Relaxed crystal structures

PbHoF5 (C2/c), relaxed in HSE06:
{"group": "C2/c", "cell": {"a": 4.299, "b": 15.861, "c": 5.798, "beta": 93.5}, "sites": [["Pb", "4e", 0, 0.1764, 0.25], ["Ho", "4e", 0, 0.426, 0.25], ["F", "4e", 0, 0.8818, 0.25], ["F", "8f", 0.0086, 0.3122, 0.009], ["F", "8f", 0.2266, 0.4624, 0.5982]]}

NaHoF4 (P3), relaxed in HSE06:
{"group": "P3", "cell": {"a": 5.957, "c": 7.027}, "sites": [["Ho", "1a", 0, 0, 0.256], ["Ho", "1a", 0, 0, 0.7455], ["Ho", "1c", "2/3", "1/3", -0.0049], ["Na", "1c", "2/3", "1/3", 0.4934], ["Na", "1b", "1/3", "2/3", 0.0949], ["Na", "1b", "1/3", "2/3", 0.5981], ["F", "3d", 0.6464, 0.0518, 0.2272], ["F", "3d", 0.6437, 0.0483, 0.7671], ["F", "3d", 0.7352, 0.7531, -0.0012], ["F", "3d", 0.7353, 0.7677, 0.4998]]}

Cs3Ho2F9 (P63/mmc), relaxed in HSE06:
{"group": "P6_3/mmc", "cell": {"a": 6.645, "c": 17.842}, "sites": [["Cs", "2b", 0, 0, 0.25], ["Cs", "4f", "1/3", "2/3", 0.0642], ["Ho", "4f", "1/3", "2/3", 0.842], ["F", "6h", 0.5316, 0.0632, 0.25], ["F", "12k", 0.8205, 0.641, 0.0979]]}

Ho2(BF4)3F3 (R3c), relaxed in HSE06:
{"group": "R3c", "cell": {"a": 10.306, "c": 17.228}, "sites": [["Ho", "6a", 0, 0, 0.0943], ["Ho", "6a", 0, 0, 0.9078], ["B", "18b", 0.2683, 0.0657, 0.2497], ["F", "18b", 0.1753, 0.022, 0.1813], ["F", "18b", 0.1847, 0.0873, 0.3086], ["F", "18b", 0.3965, 0.2035, 0.2353], ["F", "18b", 0.3021, -0.0411, 0.268], ["F", "18b", 0.1606, 0.0646, 0.0038]]}

Ho2(BF4)3F3 (P63/mmc), relaxed in HSE06:
{"group": "P6_3/mmc", "cell": {"a": 10.816, "c": 8.089}, "sites": [["Ho", "4f", "1/3", "2/3", 0.4442], ["B", "6h", 0.1898, 0.3796, 0.75], ["F", "6h", 0.4121, 0.8242, 0.25], ["F", "12k", 0.24, 0.48, 0.608], ["F", "12j", 0.2598, 0.3072, 0.75]]}

LiHoF4 (I41/a), relaxed in HSE06:
{"group": "I4_1/a", "origin": 2, "cell": {"a": 5.154, "c": 10.672}, "sites": [["Li", "4a", 0, 0.25, 0.125], ["Ho", "4b", 0, 0.25, 0.625], ["F", "16f", 0.217, 0.4147, 0.4558]]}

Ho2(BF4)3F3 (C2), relaxed in HSE06:
{"group": "C2", "cell": {"a": 14.586, "b": 7.083, "c": 5.572, "beta": 95.98}, "sites": [["Ho", "4c", 0.0898, 0, 0.2358], ["B", "2b", 0, 0.3924, 0.5], ["B", "4c", 0.2452, 0.8886, 0.7692], ["F", "2a", 0, 0.1719, 0], ["F", "2a", 0, 0.8274, 0], ["F", "2b", 0, 0.9215, 0.5], ["F", "4c", 0.075, 0.2622, 0.4585], ["F", "4c", 0.0258, 0.4935, 0.6996], ["F", "4c", 0.195, 0.8882, 0.5343], ["F", "4c", 0.1795, 0.901, 0.9393], ["F", "4c", 0.3049, 0.0333, 0.7908], ["F", "4c", 0.2885, 0.7113, 0.8016]]}

Ho2(BF4)3F3 (C2), relaxed in HSE06:
{"group": "C2", "cell": {"a": 14.074, "b": 7.132, "c": 6.206, "beta": 120.62}, "sites": [["Ho", "4c", 0.3334, 0, -0.0379], ["B", "2b", 0, 0.3997, 0.5], ["B", "4c", 0.2037, 0.1105, 0.4217], ["F", "2a", 0, 0.5482, 0], ["F", "4c", 0.2594, 0.2557, 0.0167], ["F", "4c", 0.0926, 0.5203, 0.6073], ["F", "4c", -0.0177, 0.2934, 0.2971], ["F", "4c", 0.1574, 0.0456, 0.5635], ["F", "4c", 0.3145, 0.1436, 0.6112], ["F", "4c", 0.1604, 0.2845, 0.3043], ["F", "4c", 0.1911, -0.0136, 0.2454]]}

Ho2(BF4)3F3 (Pc), relaxed in HSE06:
{"group": "Pc", "cell": {"a": 14.252, "b": 9.785, "c": 8.521, "beta": 116.36}, "sites": [["Ho", "2a", 0, 0.1622, 0], ["Ho", "2a", 0.2401, 0.2443, 0.2438], ["Ho", "2a", 0.5522, 0.2293, 0.913], ["Ho", "2a", 0.699, 0.2819, 0.3241], ["B", "2a", 0.2986, 0.4012, 0.6705], ["B", "2a", 0.3903, 0.0211, 0.0614], ["B", "2a", 0.5305, 0.3184, 0.4898], ["B", "2a", 0.783, 0.0571, 0.9398], ["B", "2a", 0.8275, 0.4309, 0.7699], ["B", "2a", 0.978, 0.2072, 0.5559], ["F", "2a", 0.0987, 0.345, 0.0732], ["F", "2a", 0.0515, 0.2964, 0.5715], ["F", "2a", 0.1072, 0.1556, 0.2724], ["F", "2a", 0.2514, 0.3482, 0.7615], ["F", "2a", 0.1533, 0.1139, 0.0229], ["F", "2a", 0.2539, 0.3586, 0.492], ["F", "2a", 0.3092, 0.0657, 0.4519], ["F", "2a", 0.2971, 0.4538, 0.1715], ["F", "2a", 0.3556, 0.1124, 0.1489], ["F", "2a", 0.4053, 0.3563, 0.7453], ["F", "2a", 0.4268, 0.093, -0.0425], ["F", "2a", 0.4233, 0.2852, 0.4165], ["F", "2a", 0.471, 0.0606, 0.6842], ["F", "2a", 0.5399, 0.3285, 0.1285], ["F", "2a", 0.5487, 0.44, 0.4312], ["F", "2a", 0.5673, 0.3209, 0.6736], ["F", "2a", 0.5842, 0.2146, 0.447], ["F", "2a", 0.638, 0.1095, 0.146], ["F", "2a", 0.6893, 0.1288, 0.8722], ["F", "2a", 0.6959, 0.3309, 0.0718], ["F", "2a", 0.7614, 0.4994, 0.3279], ["F", "2a", 0.7632, 0.3572, 0.6146], ["F", "2a", 0.7629, 0.0759, 0.4769], ["F", "2a", 0.8255, 0.0589, 0.8207], ["F", "2a", 0.8615, 0.1166, 0.0919], ["F", "2a", 0.8943, 0.4871, 0.2441], ["F", "2a", 0.8806, 0.3315, 0.9014], ["F", "2a", 0.8782, 0.2484, 0.4253], ["F", "2a", 0.9992, 0.0735, 0.5137], ["F", "2a", 0.9685, 0.1914, 0.7159]]}
